Computed properties of NbPd4Au3 (I4/mmm)

NbPd4Au3 was modelled from VPd4Au3 (I4/mmm; itself a constructed crystal) by replacing V by Nb.

Method
The geometry is from r2SCAN (VASP, 500 eV cutoff) under symmetry constraints. Values from PBEsol (VASP) and the machine-learned potential PET-OMat-S follow a separate relaxation.

Computing times, on virtual CPUs of a shared Intel Xeon server
Method | k-points | One run
r2SCAN (VASP) | 6×6×6 | not given
r2SCAN (GPAW) | 6×6×6 | 15 min on 8 CPUs
PBEsol (VASP) | 6×6×6 | not given
PET-OMat-S | n/a | under 1 s on 1 CPU
One run is the wall time to compute the 16-atom cell from scratch, at fixed geometry with those k-points, plus any analysis of its bands, orbitals and charges, which differs between methods.

The density of states is a broadened average over interpolated bands, and can be 20% or more from the value at the Fermi level itself.

Structure
Tetragonal, I4/mmm (No. 139), with a = 4.043 Å, c = 15.832 Å
Nb 2a (0, 0, 0)
Pd 8g (0, 1/2, 0.1186)
Au 2b (0, 0, 1/2), 4e (0, 0, 0.2543)

Stability
At 0 K, PET-OMat-S finds no imaginary vibration in a supercell of 64 atoms.

Properties
Formation energy (eV/atom): r2SCAN gives −0.258, PBEsol gives −0.255, PET-OMat-S gives −0.251
Volume per atom (Å³): r2SCAN gives 16.18, PBEsol gives 15.70, PET-OMat-S gives 16.52
Bulk modulus (GPa): PET-OMat-S gives 156
Density of states within 0.4 eV of E_F (states/eV per atom): r2SCAN gives 0.51, PBEsol gives 0.57

It has no band gap in r2SCAN.